Relaxed point defects in Be2N6Mg2Mo2Ca (P-3m1)

Each is one defect in a periodic cell, named by the atoms that it adds and removes. Nearby atoms may have rearranged, and its site needn't be the most stable one. Unless it was free, the lattice is the bulk crystal's, which may come from another functional.

One N vacancy (Be18Ca9Mg18Mo18N53, charge -3), loosely relaxed in r2SCAN:
116
Lattice="8.8702 0 0 4.4351 7.6818 0 0 0 16.0172" pbc="T T T"
Be 1.48 0.856 0.683
Be 4.432 0.851 0.669
Be 7.398 0.851 0.668
Be 2.953 3.414 0.669
Be 5.915 3.415 0.66
Be 8.878 3.413 0.669
Be 4.436 5.981 0.668
Be 7.394 5.983 0.669
Be 10.35 5.976 0.659
N 2.948 1.7 1.128
N 5.91 1.705 1.11
N 8.871 1.701 1.129
N 4.432 4.264 1.11
N 7.387 4.263 1.112
N 10.345 4.265 1.113
N 5.91 6.829 1.128
N 8.867 6.824 1.114
N 11.822 6.824 1.113
Mg 2.964 0 2.624
Mg 5.912 0.001 2.552
Mg 1.481 2.565 2.625
Mg 4.431 2.558 2.564
Mg 7.394 2.559 2.564
Mg 2.956 5.12 2.553
Mg 5.913 5.123 2.564
Mg 8.87 5.121 2.555
Mg 13.296 7.677 2.618
N 4.465 0.858 3.819
N 7.371 0.856 3.82
N 2.974 3.439 3.821
N 5.915 3.416 3.849
N 8.856 3.434 3.833
N 4.428 5.957 3.823
N 7.402 5.953 3.833
N 10.35 5.977 3.831
Mo 3.006 1.733 5.138
Mo 5.913 1.691 5.146
Mo 8.824 1.721 5.128
Mo 4.419 4.273 5.146
Mo 7.401 4.269 5.15
Mo 10.355 4.271 5.138
Mo 5.906 6.787 5.126
Mo 8.875 6.834 5.137
Mo 11.824 6.826 5.133
N 1.485 0.861 6.319
N 4.466 0.826 6.406
N 7.372 0.825 6.4
N 5.917 3.418 6.394
N 2.944 3.458 6.407
N 8.896 3.457 6.399
N 4.401 5.974 6.397
N 7.438 5.975 6.396
N 10.354 5.981 6.389
Ca 0.017 0.01 7.938
Ca 2.95 0.009 7.939
Ca 1.483 2.552 7.94
Ca 4.431 2.56 7.956
Ca 7.404 2.561 7.95
Ca 5.918 5.134 7.951
Ca 8.88 5.129 7.987
Ca 11.824 5.13 7.986
Ca 10.353 7.677 7.986
N 2.95 1.701 9.616
N 5.909 1.705 9.617
N 8.865 1.701 9.616
N 4.433 4.262 9.618
N 7.383 4.261 9.618
N 10.343 4.256 9.623
N 5.907 6.825 9.616
N 8.858 6.827 9.624
N 11.829 6.828 9.625
Mo 1.476 0.852 10.866
Mo 4.432 0.852 10.87
Mo 7.39 0.852 10.871
Mo 2.954 3.41 10.87
Mo 5.911 3.412 10.869
Mo 8.868 3.41 10.87
Mo 4.434 5.972 10.871
Mo 7.388 5.972 10.87
Mo 10.347 5.973 10.873
N 2.953 1.703 12.165
N 5.909 1.704 12.167
N 8.867 1.703 12.165
N 4.431 4.264 12.166
N 7.388 4.264 12.166
N 10.344 4.263 12.167
N 5.91 6.826 12.165
N 8.865 6.825 12.167
N 11.824 6.825 12.168
Mg 0.002 0.001 13.484
Mg 2.957 0.001 13.484
Mg 5.914 0.001 13.484
Mg 1.479 2.56 13.483
Mg 4.436 2.561 13.486
Mg 7.392 2.561 13.485
Mg 2.958 5.121 13.484
Mg 5.914 5.122 13.485
Mg 8.87 5.121 13.484
N 1.481 0.857 14.892
N 4.435 0.857 14.89
N 7.398 0.857 14.89
N 2.959 3.414 14.89
N 5.917 3.417 14.885
N 8.874 3.414 14.89
N 4.44 5.98 14.89
N 7.393 5.979 14.889
N 10.352 5.977 14.885
Be 2.95 1.703 15.377
Be 5.911 1.704 15.376
Be 8.872 1.702 15.377
Be 4.432 4.266 15.376
Be 7.391 4.266 15.377
Be 10.346 4.264 15.373
Be 5.911 6.831 15.378
Be 8.866 6.826 15.374
Be 11.826 6.826 15.373

One N vacancy (Be18Ca9Mg18Mo18N53, charge +1), loosely relaxed in r2SCAN:
116
Lattice="8.8702 0 0 4.4351 7.6818 0 0 0 16.0172" pbc="T T T"
Be 4.445 0.857 0.637
Be 7.388 0.857 0.637
Be 2.965 3.424 0.637
Be 5.916 3.416 0.642
Be 8.868 3.424 0.637
Be 4.435 5.97 0.637
Be 7.397 5.97 0.637
Be 10.352 5.978 0.639
Be 1.48 0.857 0.653
N 2.949 1.702 1.146
N 5.911 1.704 1.129
N 8.874 1.702 1.146
N 4.432 4.266 1.13
N 7.39 4.266 1.13
N 10.346 4.271 1.126
N 5.912 6.831 1.144
N 8.872 6.824 1.127
N 11.822 6.825 1.126
Mg 5.915 0 2.516
Mg 4.437 2.561 2.509
Mg 7.389 2.561 2.506
Mg 10.351 2.623 2.472
Mg 5.912 5.118 2.506
Mg 8.875 5.124 2.513
Mg 11.826 5.124 2.515
Mg 7.447 7.654 2.474
Mg 13.25 7.651 2.479
N 4.421 0.856 3.85
N 7.418 0.863 3.849
N 2.95 3.404 3.85
N 5.921 3.42 3.845
N 4.456 5.995 3.849
N 10.354 5.981 3.85
N 8.887 3.399 3.855
N 7.385 6 3.855
Mo 2.965 1.717 5.136
Mo 5.919 1.711 5.129
Mo 8.86 1.738 5.143
Mo 4.444 4.271 5.129
Mo 7.389 4.267 5.134
Mo 10.355 4.258 5.132
Mo 5.931 6.797 5.145
Mo 8.864 6.84 5.135
Mo 11.844 6.839 5.134
N 1.484 0.857 6.35
N 4.435 0.861 6.39
N 7.403 0.859 6.393
N 2.964 3.413 6.389
N 5.916 3.416 6.383
N 8.867 3.415 6.392
N 4.444 5.98 6.394
N 7.39 5.972 6.394
N 10.353 5.977 6.373
Ca 0.006 0.002 8.008
Ca 2.945 0.001 8.011
Ca 1.475 2.549 8.011
Ca 4.433 2.558 8.022
Ca 7.385 2.558 8.026
Ca 5.909 5.114 8.027
Ca 8.868 5.119 8.028
Ca 11.823 5.119 8.019
Ca 10.346 7.678 8.017
N 2.949 1.7 9.626
N 5.906 1.699 9.628
N 8.864 1.7 9.627
N 4.427 4.261 9.628
N 7.385 4.261 9.629
N 10.342 4.258 9.625
N 5.906 6.822 9.627
N 8.861 6.824 9.625
N 11.821 6.823 9.624
Mo 1.474 0.85 10.879
Mo 4.43 0.85 10.879
Mo 7.388 0.85 10.878
Mo 2.952 3.41 10.879
Mo 5.908 3.41 10.881
Mo 8.866 3.41 10.879
Mo 4.431 5.971 10.879
Mo 7.387 5.971 10.879
Mo 10.344 5.971 10.878
N 2.952 1.703 12.167
N 5.909 1.702 12.167
N 8.866 1.703 12.167
N 4.43 4.264 12.168
N 7.388 4.264 12.168
N 10.344 4.263 12.166
N 5.909 6.825 12.167
N 8.865 6.825 12.167
N 11.823 6.825 12.166
Mg 0.002 0.001 13.492
Mg 2.957 0.001 13.493
Mg 5.914 0 13.492
Mg 1.479 2.561 13.492
Mg 4.436 2.561 13.493
Mg 7.393 2.561 13.493
Mg 2.957 5.122 13.492
Mg 5.914 5.123 13.493
Mg 8.871 5.122 13.492
N 1.482 0.858 14.902
N 4.437 0.859 14.899
N 7.398 0.859 14.899
N 2.961 3.415 14.899
N 5.918 3.418 14.896
N 8.874 3.415 14.899
N 4.441 5.979 14.899
N 7.394 5.979 14.899
N 10.352 5.978 14.893
Be 2.951 1.704 15.365
Be 5.912 1.709 15.363
Be 8.873 1.704 15.364
Be 4.437 4.265 15.363
Be 7.388 4.266 15.362
Be 10.347 4.267 15.361
Be 5.912 6.832 15.366
Be 8.869 6.826 15.362
Be 11.826 6.827 15.362

One N vacancy (Be18Ca9Mg18Mo18N53, charge -1, atomic moments summing to 1.8 μB), loosely relaxed in r2SCAN:
116
Lattice="8.8702 0 0 4.4351 7.6818 0 0 0 16.0172" pbc="T T T"
Be 1.48 0.855 0.671
Be 4.438 0.855 0.656
Be 7.393 0.855 0.655
Be 2.959 3.418 0.656
Be 5.915 3.415 0.653
Be 8.873 3.417 0.656
Be 4.436 5.976 0.656
Be 7.395 5.977 0.656
Be 10.351 5.977 0.652
N 2.949 1.701 1.137
N 5.91 1.705 1.118
N 8.872 1.701 1.137
N 4.433 4.264 1.118
N 7.388 4.265 1.119
N 10.345 4.266 1.12
N 5.911 6.831 1.137
N 8.868 6.825 1.12
N 11.823 6.825 1.12
Mg 5.914 0.003 2.536
Mg 4.435 2.56 2.541
Mg 7.391 2.56 2.539
Mg 2.959 5.12 2.536
Mg 5.913 5.12 2.54
Mg 8.87 5.121 2.534
Mg 10.351 2.598 2.553
Mg 7.425 7.666 2.552
Mg 13.271 7.663 2.554
N 4.447 0.855 3.83
N 7.387 0.86 3.833
N 2.965 3.426 3.832
N 5.919 3.418 3.848
N 8.868 3.424 3.839
N 4.437 5.97 3.835
N 7.398 5.97 3.837
N 10.351 5.977 3.833
Mo 2.978 1.72 5.132
Mo 5.91 1.701 5.138
Mo 8.855 1.724 5.132
Mo 4.433 4.27 5.139
Mo 7.397 4.275 5.144
Mo 10.353 4.272 5.128
Mo 5.92 6.796 5.135
Mo 8.874 6.83 5.128
Mo 11.826 6.831 5.126
N 1.486 0.856 6.349
N 4.45 0.838 6.397
N 7.386 0.841 6.392
N 2.951 3.437 6.396
N 5.92 3.418 6.391
N 8.886 3.439 6.394
N 4.416 5.978 6.393
N 7.422 5.979 6.398
N 10.353 5.98 6.38
Ca 0.007 0.005 7.963
Ca 2.953 0.005 7.968
Ca 1.48 2.555 7.967
Ca 4.433 2.56 7.981
Ca 7.397 2.56 7.981
Ca 5.914 5.125 7.98
Ca 8.877 5.124 8
Ca 11.822 5.124 7.994
Ca 10.35 7.678 7.992
N 2.948 1.702 9.621
N 5.908 1.702 9.622
N 8.866 1.702 9.62
N 4.43 4.262 9.621
N 7.383 4.261 9.621
N 10.342 4.257 9.625
N 5.908 6.822 9.62
N 8.861 6.825 9.625
N 11.824 6.825 9.625
Mo 1.473 0.847 10.872
Mo 4.429 0.85 10.874
Mo 7.391 0.851 10.874
Mo 2.953 3.411 10.874
Mo 5.909 3.411 10.874
Mo 8.865 3.412 10.875
Mo 4.431 5.973 10.874
Mo 7.389 5.972 10.874
Mo 10.344 5.97 10.877
N 2.951 1.703 12.166
N 5.909 1.702 12.166
N 8.867 1.704 12.166
N 4.431 4.265 12.167
N 7.387 4.264 12.167
N 10.344 4.263 12.168
N 5.91 6.824 12.167
N 8.866 6.825 12.168
N 11.823 6.825 12.168
Mg 0.002 0.001 13.493
Mg 2.957 0.001 13.493
Mg 5.914 0.001 13.494
Mg 1.479 2.56 13.494
Mg 4.436 2.561 13.494
Mg 7.392 2.561 13.494
Mg 2.958 5.122 13.494
Mg 5.914 5.122 13.495
Mg 8.87 5.122 13.493
N 1.482 0.857 14.897
N 4.436 0.858 14.894
N 7.398 0.857 14.894
N 2.96 3.414 14.894
N 5.917 3.417 14.889
N 8.874 3.414 14.894
N 4.44 5.979 14.894
N 7.393 5.979 14.894
N 10.352 5.978 14.89
Be 2.951 1.703 15.374
Be 5.911 1.707 15.373
Be 8.873 1.703 15.375
Be 4.435 4.265 15.373
Be 7.389 4.266 15.373
Be 10.347 4.265 15.372
Be 5.912 6.832 15.375
Be 8.867 6.827 15.372
Be 11.826 6.827 15.372

One N vacancy (Be18Ca9Mg18Mo18N53, charge -2, atomic moments summing to 0.9 μB), loosely relaxed in r2SCAN:
116
Lattice="8.8702 0 0 4.4351 7.6818 0 0 0 16.0172" pbc="T T T"
Be 1.48 0.855 0.679
Be 4.435 0.853 0.665
Be 7.396 0.852 0.663
Be 2.956 3.415 0.666
Be 5.915 3.415 0.659
Be 8.877 3.413 0.667
Be 4.436 5.98 0.664
Be 7.394 5.982 0.667
Be 10.349 5.975 0.658
N 2.95 1.702 1.132
N 5.911 1.705 1.113
N 8.871 1.701 1.13
N 4.433 4.265 1.114
N 7.387 4.264 1.115
N 10.345 4.264 1.118
N 5.91 6.831 1.131
N 8.867 6.825 1.117
N 11.822 6.824 1.115
Mg 2.954 5.118 2.547
Mg 8.865 5.117 2.549
Mg 10.345 7.679 2.545
Mg 2.979 0.003 2.597
Mg 1.489 2.574 2.599
Mg 4.435 2.559 2.558
Mg 7.393 2.556 2.554
Mg 5.911 5.123 2.554
Mg 13.28 7.671 2.584
N 7.373 0.846 3.82
N 4.466 0.86 3.826
N 2.98 3.434 3.831
N 5.92 3.417 3.847
N 8.86 3.418 3.833
N 4.422 5.968 3.822
N 7.393 5.968 3.831
N 10.342 5.969 3.83
Mo 2.998 1.721 5.15
Mo 5.919 1.696 5.143
Mo 8.835 1.688 5.112
Mo 4.433 4.278 5.143
Mo 7.4 4.273 5.143
Mo 10.356 4.262 5.132
Mo 5.89 6.813 5.105
Mo 8.875 6.842 5.133
Mo 11.811 6.824 5.131
N 1.486 0.859 6.339
N 4.467 0.833 6.404
N 7.382 0.833 6.4
N 5.924 3.422 6.394
N 8.891 3.442 6.394
N 2.951 3.456 6.4
N 4.414 5.983 6.396
N 7.421 5.982 6.393
N 10.349 5.975 6.386
Ca 0.015 0.01 7.946
Ca 2.954 0.009 7.945
Ca 1.484 2.556 7.944
Ca 4.432 2.562 7.957
Ca 7.403 2.561 7.959
Ca 5.917 5.131 7.96
Ca 8.877 5.126 7.981
Ca 11.825 5.13 7.984
Ca 10.354 7.677 7.983
N 2.95 1.702 9.619
N 5.909 1.704 9.618
N 8.866 1.702 9.619
N 4.433 4.263 9.618
N 7.383 4.262 9.619
N 10.344 4.257 9.624
N 5.908 6.823 9.619
N 8.86 6.827 9.624
N 11.827 6.828 9.626
Mo 1.475 0.848 10.869
Mo 4.431 0.852 10.872
Mo 7.389 0.852 10.873
Mo 2.956 3.411 10.872
Mo 5.909 3.41 10.872
Mo 8.866 3.412 10.872
Mo 4.431 5.972 10.873
Mo 7.39 5.972 10.872
Mo 10.344 5.971 10.875
N 2.952 1.704 12.166
N 5.91 1.703 12.167
N 8.867 1.704 12.166
N 4.432 4.264 12.168
N 7.387 4.265 12.167
N 10.345 4.263 12.168
N 5.91 6.824 12.167
N 8.866 6.826 12.168
N 11.823 6.826 12.169
Mg 0.002 0.001 13.493
Mg 2.957 0.001 13.493
Mg 5.914 0.001 13.494
Mg 1.479 2.56 13.493
Mg 4.436 2.561 13.494
Mg 7.393 2.562 13.494
Mg 2.958 5.121 13.493
Mg 5.915 5.122 13.495
Mg 8.871 5.121 13.493
N 1.482 0.857 14.893
N 4.436 0.857 14.891
N 7.398 0.857 14.89
N 2.959 3.414 14.891
N 5.917 3.417 14.886
N 8.874 3.414 14.891
N 4.44 5.98 14.891
N 7.393 5.98 14.891
N 10.351 5.977 14.887
Be 2.951 1.703 15.378
Be 5.911 1.705 15.377
Be 8.873 1.703 15.377
Be 4.433 4.266 15.377
Be 7.391 4.266 15.378
Be 10.346 4.264 15.375
Be 5.912 6.832 15.378
Be 8.866 6.827 15.375
Be 11.826 6.826 15.374

One Ca vacancy (Be18Ca8Mg18Mo18N54, charge -2), loosely relaxed in r2SCAN:
116
Lattice="8.8702 0 0 4.4351 7.6818 0 0 0 16.0172" pbc="T T T"
Be 1.482 0.856 0.646
Be 4.437 0.856 0.646
Be 7.393 0.856 0.646
Be 2.959 3.416 0.647
Be 5.915 3.416 0.646
Be 8.872 3.417 0.646
Be 4.437 5.975 0.646
Be 7.394 5.977 0.646
Be 10.35 5.977 0.646
N 2.955 1.705 1.119
N 5.909 1.705 1.118
N 8.867 1.706 1.117
N 4.432 4.264 1.119
N 7.389 4.265 1.119
N 10.346 4.265 1.119
N 5.911 6.825 1.117
N 8.867 6.826 1.119
N 11.823 6.825 1.117
Mg -0.001 0 2.523
Mg 2.957 -0.001 2.53
Mg 5.912 -0.001 2.53
Mg 4.436 2.561 2.534
Mg 7.393 2.562 2.53
Mg 10.348 2.562 2.532
Mg 5.915 5.121 2.531
Mg 8.87 5.122 2.535
Mg 11.825 5.121 2.531
N 1.485 0.858 3.821
N 4.439 0.856 3.839
N 7.393 0.86 3.819
N 2.961 3.418 3.841
N 5.922 3.418 3.839
N 8.874 3.42 3.837
N 4.439 5.976 3.821
N 7.398 5.979 3.835
N 10.351 5.978 3.836
Mo 2.961 1.708 5.132
Mo 5.917 1.706 5.133
Mo 8.874 1.7 5.124
Mo 4.442 4.273 5.132
Mo 7.393 4.273 5.139
Mo 10.353 4.271 5.138
Mo 5.91 6.835 5.125
Mo 8.873 6.832 5.139
Mo 11.837 6.84 5.123
N 1.469 0.851 6.339
N 7.413 0.852 6.339
N 4.439 5.997 6.337
N 4.441 0.842 6.41
N 2.951 3.427 6.406
N 5.933 3.424 6.406
N 8.875 3.413 6.386
N 7.392 5.984 6.388
N 10.36 5.984 6.386
Ca 2.824 0 8.009
Ca 6.046 0.001 8.004
Ca 7.458 2.448 8.009
Ca 10.282 2.447 8.008
Ca 4.434 2.56 8.007
Ca 8.872 5.122 8.008
Ca 3.023 5.236 8.003
Ca 5.848 5.234 8.005
N 2.942 1.7 9.625
N 5.915 1.697 9.629
N 4.429 4.273 9.627
N 7.373 4.256 9.608
N 10.356 4.254 9.606
N 8.865 6.84 9.604
N 8.867 1.685 9.676
N 5.894 6.829 9.674
N 11.834 6.832 9.672
Mo 1.466 0.84 10.89
Mo 7.402 0.845 10.89
Mo 4.427 0.851 10.874
Mo 2.953 3.412 10.875
Mo 5.908 3.412 10.874
Mo 8.866 3.409 10.88
Mo 4.431 5.988 10.89
Mo 7.39 5.975 10.88
Mo 10.345 5.971 10.879
N 2.953 1.705 12.177
N 5.908 1.703 12.174
N 8.868 1.708 12.193
N 4.43 4.265 12.176
N 7.384 4.263 12.173
N 10.345 4.264 12.172
N 5.913 6.822 12.193
N 8.868 6.826 12.173
N 11.819 6.823 12.192
Mg 0.001 0.001 13.488
Mg 2.959 0.002 13.481
Mg 5.913 0.002 13.482
Mg 1.48 2.562 13.482
Mg 4.435 2.562 13.476
Mg 7.39 2.561 13.481
Mg 2.957 5.121 13.481
Mg 5.913 5.12 13.482
Mg 8.87 5.122 13.478
N 1.483 0.857 14.895
N 4.438 0.857 14.893
N 7.394 0.857 14.895
N 2.96 3.418 14.893
N 5.917 3.417 14.893
N 8.873 3.419 14.894
N 4.438 5.977 14.895
N 7.396 5.977 14.894
N 10.351 5.977 14.893
Be 2.955 1.706 15.366
Be 5.911 1.706 15.366
Be 8.868 1.707 15.366
Be 4.433 4.266 15.366
Be 7.391 4.267 15.366
Be 10.346 4.267 15.366
Be 5.913 6.826 15.366
Be 8.868 6.826 15.366
Be 11.824 6.826 15.366

One Mg vacancy (Be18Ca9Mg17Mo18N54, charge -2), loosely relaxed in r2SCAN:
116
Lattice="8.8702 0 0 4.4351 7.6818 0 0 0 16.0172" pbc="T T T"
Be 8.871 3.413 0.632
Be 7.391 5.978 0.632
Be 10.351 5.977 0.633
Be 1.4 0.809 0.708
Be 4.437 0.845 0.669
Be 7.483 0.801 0.711
Be 2.948 3.423 0.668
Be 5.924 3.421 0.668
Be 4.435 6.08 0.71
N 2.944 1.7 1.131
N 5.916 1.701 1.133
N 8.867 1.754 1.059
N 4.431 4.274 1.133
N 7.393 4.268 1.105
N 10.34 4.268 1.105
N 5.953 6.802 1.059
N 8.866 6.821 1.106
N 11.78 6.801 1.06
Mg 7.431 2.495 2.509
Mg 10.305 2.495 2.51
Mg 4.433 2.56 2.531
Mg 8.869 5.121 2.499
Mg 5.876 5.189 2.511
Mg 11.861 5.189 2.511
Mg 7.312 7.677 2.51
Mg 10.424 7.678 2.512
N 8.872 3.414 3.837
N 7.392 5.98 3.839
N 10.354 5.978 3.839
N 1.52 0.879 3.896
N 4.437 0.852 3.852
N 7.359 0.879 3.895
N 2.956 3.421 3.852
N 5.92 3.419 3.856
N 4.435 5.936 3.895
Mo 8.876 1.697 5.122
Mo 7.397 4.273 5.134
Mo 10.35 4.269 5.133
Mo 5.901 6.838 5.121
Mo 8.876 6.831 5.131
Mo 11.84 6.841 5.126
Mo 2.959 1.712 5.161
Mo 5.914 1.706 5.16
Mo 4.438 4.272 5.161
N 1.479 0.855 6.405
N 4.439 0.85 6.409
N 7.404 0.86 6.406
N 2.955 3.425 6.408
N 5.928 3.423 6.406
N 8.876 3.416 6.389
N 4.441 5.987 6.406
N 7.395 5.986 6.387
N 10.358 5.981 6.387
Ca 0.001 0.002 7.996
Ca 4.437 2.563 7.995
Ca 7.397 2.563 7.991
Ca 10.347 2.563 7.99
Ca 5.917 5.127 7.989
Ca 8.873 5.125 7.98
Ca 11.826 5.128 7.99
Ca 7.391 7.681 7.992
Ca 10.353 7.68 7.989
N 2.948 1.702 9.618
N 5.911 1.7 9.618
N 8.865 1.706 9.618
N 4.43 4.268 9.618
N 7.385 4.264 9.615
N 10.344 4.264 9.615
N 5.91 6.822 9.618
N 8.866 6.826 9.615
N 11.819 6.824 9.619
Mo 1.47 0.848 10.872
Mo 7.394 0.85 10.873
Mo 4.431 0.855 10.872
Mo 2.957 3.412 10.872
Mo 5.906 3.409 10.871
Mo 8.867 3.416 10.869
Mo 4.431 5.978 10.874
Mo 7.393 5.972 10.87
Mo 10.342 5.971 10.87
N 2.954 1.706 12.159
N 5.91 1.705 12.159
N 8.867 1.708 12.155
N 4.432 4.265 12.159
N 7.384 4.263 12.154
N 10.349 4.263 12.154
N 5.912 6.825 12.155
N 8.867 6.831 12.154
N 11.821 6.826 12.155
Mg 0.002 0.002 13.517
Mg 2.956 0.005 13.509
Mg 5.918 0.005 13.51
Mg 1.481 2.559 13.51
Mg 4.438 2.563 13.534
Mg 7.392 2.559 13.51
Mg 2.961 5.124 13.509
Mg 5.912 5.125 13.51
Mg 8.871 5.123 13.495
N 7.407 5.971 14.85
N 1.481 0.856 14.866
N 4.439 0.856 14.892
N 7.397 0.856 14.868
N 2.959 3.419 14.892
N 5.917 3.418 14.892
N 8.873 3.431 14.85
N 4.438 5.981 14.868
N 10.34 5.971 14.85
Be 2.93 1.692 15.401
Be 5.939 1.69 15.403
Be 8.868 1.721 15.372
Be 4.433 4.299 15.403
Be 7.392 4.269 15.365
Be 10.344 4.268 15.364
Be 5.924 6.821 15.372
Be 8.868 6.825 15.364
Be 11.811 6.819 15.371

One Mo vacancy (Be18Ca9Mg18Mo17N54, charge -4), loosely relaxed in r2SCAN:
116
Lattice="8.8702 0 0 4.4351 7.6818 0 0 0 16.0172" pbc="T T T"
Be 1.475 0.857 0.699
Be 4.437 0.864 0.654
Be 7.397 0.857 0.7
Be 2.946 3.408 0.687
Be 5.928 3.407 0.687
Be 8.872 3.41 0.698
Be 4.436 5.992 0.687
Be 7.385 5.971 0.654
Be 10.358 5.972 0.654
N 2.958 1.702 1.102
N 5.904 1.702 1.101
N 8.867 1.704 1.138
N 4.431 4.265 1.117
N 7.386 4.27 1.102
N 10.346 4.269 1.102
N 5.914 6.82 1.102
N 8.866 6.825 1.097
N 11.818 6.82 1.101
Mg 8.871 5.141 2.545
Mg 7.409 7.672 2.546
Mg 10.332 7.673 2.549
Mg 4.434 2.554 2.575
Mg 5.919 5.123 2.577
Mg 11.821 5.123 2.576
Mg 8.87 0.061 2.714
Mg 7.445 2.53 2.713
Mg 10.299 2.532 2.711
N 1.599 0.782 3.823
N 4.436 0.847 3.832
N 7.277 0.786 3.816
N 2.96 3.414 3.837
N 5.92 3.41 3.84
N 8.87 3.557 3.827
N 4.437 5.984 3.843
N 7.406 5.982 3.84
N 10.341 5.982 3.834
Mo 2.935 1.661 5.141
Mo 5.923 1.662 5.137
Mo 4.438 4.268 5.138
Mo 7.428 4.282 5.132
Mo 10.305 4.272 5.139
Mo 8.872 6.834 5.129
Mo 5.949 6.853 5.133
Mo 11.795 6.855 5.14
N 1.599 0.789 6.403
N 7.275 0.789 6.408
N 4.438 0.85 6.397
N 2.957 3.412 6.388
N 5.931 3.406 6.382
N 8.874 3.555 6.396
N 4.44 5.996 6.381
N 7.41 5.985 6.384
N 10.342 5.983 6.393
Ca 8.877 0.047 7.829
Ca 7.433 2.548 7.831
Ca 10.326 2.551 7.839
Ca 4.443 2.564 7.945
Ca 2.96 5.128 7.942
Ca 5.924 5.127 7.942
Ca 8.874 5.151 7.98
Ca 7.418 7.672 7.98
Ca 10.332 7.674 7.982
N 2.947 1.708 9.613
N 5.916 1.709 9.614
N 8.865 1.703 9.602
N 4.43 4.265 9.613
N 7.387 4.253 9.612
N 10.346 4.257 9.612
N 5.9 6.828 9.611
N 11.831 6.827 9.613
N 8.865 6.824 9.651
Mo 1.469 0.856 10.858
Mo 4.433 0.854 10.875
Mo 7.395 0.854 10.859
Mo 2.948 3.409 10.864
Mo 5.913 3.412 10.864
Mo 8.87 3.405 10.858
Mo 4.433 5.977 10.865
Mo 7.38 5.967 10.873
Mo 10.349 5.97 10.876
N 2.95 1.705 12.165
N 5.914 1.705 12.165
N 8.866 1.704 12.161
N 4.43 4.264 12.163
N 7.39 4.259 12.165
N 10.344 4.261 12.166
N 5.907 6.829 12.165
N 8.864 6.824 12.174
N 11.826 6.828 12.165
Mg 2.955 0.002 13.492
Mg 5.916 0.002 13.492
Mg 8.871 0.002 13.493
Mg 1.477 2.56 13.493
Mg 4.436 2.563 13.495
Mg 7.394 2.56 13.493
Mg 2.959 5.121 13.495
Mg 5.912 5.121 13.494
Mg 8.871 5.119 13.492
N 1.477 0.859 14.885
N 4.438 0.856 14.874
N 7.399 0.859 14.885
N 2.959 3.417 14.88
N 5.917 3.417 14.88
N 8.873 3.411 14.885
N 4.438 5.978 14.88
N 7.395 5.978 14.873
N 10.351 5.978 14.874
Be 2.948 1.707 15.381
Be 5.917 1.707 15.381
Be 8.868 1.705 15.391
Be 4.433 4.266 15.39
Be 7.391 4.259 15.381
Be 10.345 4.259 15.381
Be 5.906 6.83 15.381
Be 8.868 6.826 15.37
Be 11.829 6.83 15.381

One Mo vacancy (Be18Ca9Mg18Mo17N54, charge -3, atomic moments summing to 0.9 μB), relaxed in r2SCAN:
116
Lattice="8.8702 0 0 4.4351 7.6818 0 0 0 16.0172" pbc="T T T"
Be 4.437 0.865 0.65
Be 1.476 0.858 0.693
Be 7.397 0.857 0.692
Be 2.946 3.409 0.683
Be 5.929 3.408 0.682
Be 8.872 3.41 0.693
Be 4.437 5.992 0.682
Be 7.385 5.971 0.651
Be 10.358 5.971 0.65
N 2.957 1.703 1.11
N 5.905 1.703 1.107
N 8.866 1.704 1.143
N 4.432 4.265 1.123
N 7.387 4.269 1.109
N 10.346 4.268 1.11
N 5.913 6.821 1.108
N 8.866 6.825 1.105
N 11.82 6.821 1.106
Mg 8.871 5.139 2.534
Mg 7.408 7.673 2.534
Mg 10.33 7.671 2.531
Mg 4.437 2.557 2.561
Mg 5.916 5.122 2.567
Mg 11.824 5.124 2.562
Mg 8.868 0.056 2.684
Mg 7.439 2.529 2.684
Mg 10.303 2.533 2.688
N 1.595 0.776 3.83
N 7.268 0.779 3.816
N 4.439 0.851 3.845
N 2.965 3.418 3.843
N 5.929 3.405 3.848
N 8.864 3.552 3.835
N 4.435 5.997 3.85
N 7.406 5.984 3.847
N 10.345 5.983 3.842
Mo 2.944 1.681 5.139
Mo 5.924 1.66 5.137
Mo 4.443 4.272 5.14
Mo 7.457 4.287 5.138
Mo 10.318 4.272 5.139
Mo 8.874 6.832 5.133
Mo 5.965 6.874 5.138
Mo 11.785 6.861 5.136
N 1.588 0.782 6.395
N 7.267 0.779 6.41
N 4.44 0.852 6.386
N 2.963 3.417 6.384
N 5.935 3.401 6.376
N 8.865 3.542 6.388
N 4.435 6.005 6.374
N 7.411 5.987 6.38
N 10.344 5.984 6.388
Ca 8.872 0.039 7.855
Ca 7.424 2.545 7.855
Ca 10.327 2.548 7.854
Ca 4.44 2.565 7.958
Ca 2.96 5.126 7.957
Ca 5.918 5.125 7.952
Ca 8.875 5.143 7.994
Ca 7.416 7.676 7.995
Ca 10.327 7.672 8.001
N 2.946 1.709 9.61
N 5.914 1.709 9.612
N 8.864 1.702 9.602
N 4.43 4.264 9.61
N 7.383 4.254 9.608
N 10.346 4.255 9.609
N 5.899 6.826 9.608
N 8.863 6.822 9.646
N 11.83 6.825 9.612
Mo 1.472 0.854 10.859
Mo 4.432 0.853 10.875
Mo 7.39 0.851 10.86
Mo 2.95 3.409 10.863
Mo 5.912 3.411 10.864
Mo 8.868 3.407 10.858
Mo 4.432 5.974 10.864
Mo 7.384 5.969 10.874
Mo 10.347 5.971 10.875
N 2.95 1.705 12.162
N 5.912 1.705 12.162
N 8.866 1.704 12.156
N 4.43 4.264 12.16
N 7.388 4.261 12.161
N 10.344 4.261 12.162
N 5.906 6.827 12.161
N 8.865 6.824 12.172
N 11.826 6.826 12.162
Mg 0.001 0.002 13.493
Mg 2.955 0.002 13.493
Mg 5.916 0.002 13.493
Mg 1.477 2.56 13.493
Mg 4.436 2.563 13.496
Mg 7.394 2.56 13.493
Mg 2.959 5.121 13.496
Mg 5.912 5.121 13.496
Mg 8.87 5.119 13.493
N 1.477 0.859 14.888
N 4.438 0.856 14.878
N 7.399 0.859 14.887
N 2.959 3.417 14.884
N 5.917 3.417 14.883
N 8.873 3.412 14.888
N 4.438 5.978 14.883
N 7.395 5.978 14.878
N 10.351 5.977 14.878
Be 2.947 1.707 15.38
Be 5.917 1.707 15.379
Be 8.868 1.705 15.386
Be 4.433 4.266 15.389
Be 7.391 4.259 15.38
Be 10.344 4.259 15.38
Be 5.906 6.831 15.38
Be 8.868 6.826 15.37
Be 11.829 6.83 15.379
